Relaxed structures from a DFT study of the gas-phase abstraction Rh(acac)3 + OH → Rh(CH3C(O)CHC(CH2)O)(acac)2 + H2O; acac: acetylacetonate

They can include metastable forms and fragments. Learned potentials proposed many of the starting structures.

The products' complex (15 C, 22 H, 7 O and 1 Rh atoms, doublet), relaxed in ωB97X-D3(BJ):
45
pbc="F F F"
Rh -0.221 -0.019 0.033
C 3.407 1.832 1.266
H 3.948 2.708 0.884
H 3.082 2.008 2.301
H 4.083 0.962 1.262
C 2.215 1.479 0.413
O 1.386 0.695 0.968
C 2.131 1.99 -0.899
H 2.923 2.672 -1.21
C 1.112 1.732 -1.833
C 1.171 2.391 -3.191
H 1.144 1.613 -3.969
H 0.274 3.016 -3.32
H 2.069 3.01 -3.319
O 0.104 0.977 -1.666
C -1.349 -1.707 3.773
H -1.962 -1.33 4.602
H -1.783 -2.642 3.388
H -0.339 -1.942 4.142
C -1.234 -0.714 2.642
O -0.569 -1.138 1.646
C -1.842 0.548 2.769
H -2.379 0.744 3.697
C -1.828 1.58 1.815
C -2.549 2.873 2.113
H -3.017 2.873 3.106
H -1.834 3.706 2.043
H -3.319 3.036 1.344
O -1.257 1.556 0.679
C -3.338 -2.109 -1.994
H -3.352 -3.046 -2.567
H -3.692 -1.285 -2.632
H -4.033 -2.187 -1.144
C -1.962 -1.768 -1.475
O -1.912 -0.714 -0.773
C -0.875 -2.607 -1.799
H -1.096 -3.473 -2.423
C 0.473 -2.442 -1.407
C 1.426 -3.405 -1.877
H 3.686 -0.222 -1.302
H 2.482 -3.289 -1.621
H 1.104 -4.242 -2.5
O 0.932 -1.493 -0.661
O 3.759 -1.02 -0.762
H 2.829 -1.211 -0.542

The reactants' complex (15 C, 22 H, 7 O and 1 Rh atoms, doublet), relaxed in ωB97X-D3(BJ):
45
pbc="F F F"
Rh -0.082 0.176 0.13
C -3.579 2.341 -0.956
H -3.119 2.973 -1.73
H -4.295 2.935 -0.373
H -4.112 1.527 -1.471
C -2.49 1.742 -0.098
O -1.62 1.085 -0.75
C -2.52 1.945 1.293
H -3.342 2.542 1.686
C -1.593 1.449 2.226
C -1.776 1.766 3.691
H -2.667 2.379 3.88
H -0.882 2.295 4.055
H -1.852 0.824 4.254
O -0.573 0.734 1.976
C -1.794 -3.691 0.694
H -2.816 -3.295 0.758
H -1.676 -4.227 -0.262
H -1.605 -4.403 1.509
C -0.799 -2.56 0.704
O -1.248 -1.434 0.337
C 0.54 -2.846 1.059
H 0.755 -3.871 1.358
C 1.612 -1.925 1.146
C 2.968 -2.446 1.544
H 3.594 -1.624 1.915
H 3.435 -2.878 0.644
H 2.891 -3.24 2.3
O 1.559 -0.69 0.877
C 1.58 -0.648 -3.711
H 2.239 -0.074 -4.374
H 0.642 -0.886 -4.235
H 2.064 -1.603 -3.452
C 1.258 0.092 -2.436
O 0.457 -0.53 -1.663
C 1.838 1.345 -2.196
H 2.494 1.738 -2.972
C 1.669 2.143 -1.046
C 2.385 3.469 -0.959
H 1.646 4.264 -0.776
H 3.064 3.448 -0.093
H 2.957 3.699 -1.867
O 0.962 1.867 -0.03
O 1.063 -3.398 -1.15
H 0.767 -2.51 -1.437
